Relaxed crystal structures

Y2CuGeBi (P63/mmc), relaxed in r2SCAN:
{"group": "P6_3/mmc", "cell": {"a": 4.266, "c": 15.108}, "sites": [["Y", "4f", "1/3", "2/3", 0.6259], ["Cu", "2b", 0, 0, 0.25], ["Ge", "2c", "1/3", "2/3", 0.25], ["Bi", "2a", 0, 0, 0]]}

YCu2GeSi (I4mm), relaxed in r2SCAN:
{"group": "I4mm", "cell": {"a": 3.999, "c": 10.08}, "sites": [["Y", "2a", 0, 0, 0], ["Cu", "4b", 0, 0.5, 0.2437], ["Ge", "2a", 0, 0, 0.382], ["Si", "2a", 0, 0, 0.6199]]}

YMn2GeSi (I4mm), relaxed in r2SCAN:
{"group": "I4mm", "cell": {"a": 4.053, "c": 10.594}, "sites": [["Y", "2a", 0, 0, 0], ["Mn", "4b", 0, 0.5, 0.245], ["Ge", "2a", 0, 0, 0.3844], ["Si", "2a", 0, 0, 0.6152]]}

Co2AlGeSi (P3m1), relaxed in r2SCAN:
{"group": "P3m1", "cell": {"a": 3.949, "c": 4.662}, "sites": [["Al", "1a", 0, 0, 0], ["Co", "1b", "1/3", "2/3", 0.1493], ["Ge", "1b", "1/3", "2/3", 0.6404], ["Co", "1c", "2/3", "1/3", 0.8291], ["Si", "1c", "2/3", "1/3", 0.3297]]}

Co2ZnGeSi (P3m1), relaxed in r2SCAN:
{"group": "P3m1", "cell": {"a": 3.952, "c": 4.67}, "sites": [["Zn", "1a", 0, 0, 0], ["Co", "1b", "1/3", "2/3", 0.1502], ["Ge", "1b", "1/3", "2/3", 0.64], ["Co", "1c", "2/3", "1/3", 0.8211], ["Si", "1c", "2/3", "1/3", 0.325]]}

VMoCr2Ge (R3m), relaxed in r2SCAN:
{"group": "R3m", "cell": {"a": 4.226, "c": 13.101}, "sites": [["Ge", "3a", 0, 0, 0], ["Mo", "3a", 0, 0, 0.2057], ["Cr", "3a", 0, 0, 0.4031], ["Cr", "3a", 0, 0, 0.5992], ["V", "3a", 0, 0, 0.7949]]}

VMoCr2Ge (R3m), no spin, relaxed in r2SCAN:
{"group": "R3m", "cell": {"a": 4.178, "c": 12.828}, "sites": [["Ge", "3a", 0, 0, 0], ["Mo", "3a", 0, 0, 0.2086], ["Cr", "3a", 0, 0, 0.4074], ["Cr", "3a", 0, 0, 0.5953], ["V", "3a", 0, 0, 0.7895]]}

VMoCr2Ge (Amm2), relaxed in r2SCAN:
{"group": "Amm2", "cell": {"a": 4.758, "b": 4.723, "c": 17.983}, "sites": [["Ge", "2a", 0, 0, 0.134], ["Ge", "2a", 0, 0, 0.8781], ["Ge", "2b", 0.5, 0, 0.5033], ["Cr", "4d", 0, 0.2503, 0.2558], ["Cr", "4c", 0.2562, 0, 0.3718], ["Cr", "4c", 0.2551, 0, 0.6386], ["V", "4d", 0, 0.2507, 0.005], ["V", "2b", 0.5, 0, 0.9379], ["Mo", "2b", 0.5, 0, 0.0713], ["Mo", "2b", 0.5, 0, 0.2197], ["Mo", "2b", 0.5, 0, 0.7916]]}

Ni2ZnGaGe (P3m1), relaxed in r2SCAN:
{"group": "P3m1", "cell": {"a": 4.049, "c": 4.764}, "sites": [["Zn", "1a", 0, 0, 0], ["Ni", "1b", "1/3", "2/3", 0.1428], ["Ge", "1b", "1/3", "2/3", 0.6438], ["Ni", "1c", "2/3", "1/3", 0.8382], ["Ga", "1c", "2/3", "1/3", 0.3391]]}

Ni2BeGaGe (P3m1), relaxed in r2SCAN:
{"group": "P3m1", "cell": {"a": 3.849, "c": 4.786}, "sites": [["Be", "1a", 0, 0, 0], ["Ni", "1b", "1/3", "2/3", 0.1395], ["Ge", "1b", "1/3", "2/3", 0.6505], ["Ni", "1c", "2/3", "1/3", 0.8529], ["Ga", "1c", "2/3", "1/3", 0.3453]]}

NiIrZn2Ge (P3m1), relaxed in r2SCAN:
{"group": "P3m1", "cell": {"a": 4.143, "c": 4.937}, "sites": [["Zn", "1a", 0, 0, 0], ["Ir", "1b", "1/3", "2/3", 0.1426], ["Ge", "1b", "1/3", "2/3", 0.6384], ["Ni", "1c", "2/3", "1/3", 0.8439], ["Zn", "1c", "2/3", "1/3", 0.3544]]}

CoNi2ZnGe (R3m), relaxed in r2SCAN:
{"group": "R3m", "cell": {"a": 4.026, "c": 24.892}, "sites": [["Co", "3a", 0, 0, 0], ["Ni", "3a", 0, 0, 0.102], ["Zn", "3a", 0, 0, 0.2], ["Co", "3a", 0, 0, 0.2999], ["Zn", "3a", 0, 0, 0.3968], ["Ni", "3a", 0, 0, 0.4999], ["Ge", "3a", 0, 0, 0.6024], ["Ni", "3a", 0, 0, 0.6995], ["Ge", "3a", 0, 0, 0.7987], ["Ni", "3a", 0, 0, 0.899]]}

Ni2ZnGeSi (P3m1), relaxed in r2SCAN:
{"group": "P3m1", "cell": {"a": 4.035, "c": 4.634}, "sites": [["Zn", "1a", 0, 0, 0], ["Ni", "1b", "1/3", "2/3", 0.1456], ["Ge", "1b", "1/3", "2/3", 0.6376], ["Ni", "1c", "2/3", "1/3", 0.8211], ["Si", "1c", "2/3", "1/3", 0.3233]]}

Ni2CuGaGe (Pnma), no spin, relaxed in r2SCAN:
{"group": "Pnma", "cell": {"a": 6.591, "b": 5.039, "c": 7.696}, "sites": [["Ni", "8d", 0.2429, 0.0011, 0.1178], ["Cu", "4c", 0.9115, 0.25, 0.1338], ["Ge", "4c", 0.553, 0.25, 0.0814], ["Ga", "4c", 0.5956, 0.25, 0.6466]]}

CoNiGa2Ge (P3m1), relaxed in r2SCAN:
{"group": "P3m1", "cell": {"a": 4.013, "c": 4.819}, "sites": [["Ga", "1a", 0, 0, 0], ["Ni", "1b", "1/3", "2/3", 0.1553], ["Ge", "1b", "1/3", "2/3", 0.654], ["Co", "1c", "2/3", "1/3", 0.8591], ["Ga", "1c", "2/3", "1/3", 0.3616]]}

Ni2BeGaGe (P3m1), relaxed in PBEsol:
{"group": "P3m1", "cell": {"a": 3.836, "c": 4.784}, "sites": [["Be", "1a", 0, 0, 0], ["Ni", "1b", "1/3", "2/3", 0.1385], ["Ge", "1b", "1/3", "2/3", 0.6498], ["Ni", "1c", "2/3", "1/3", 0.8533], ["Ga", "1c", "2/3", "1/3", 0.3454]]}
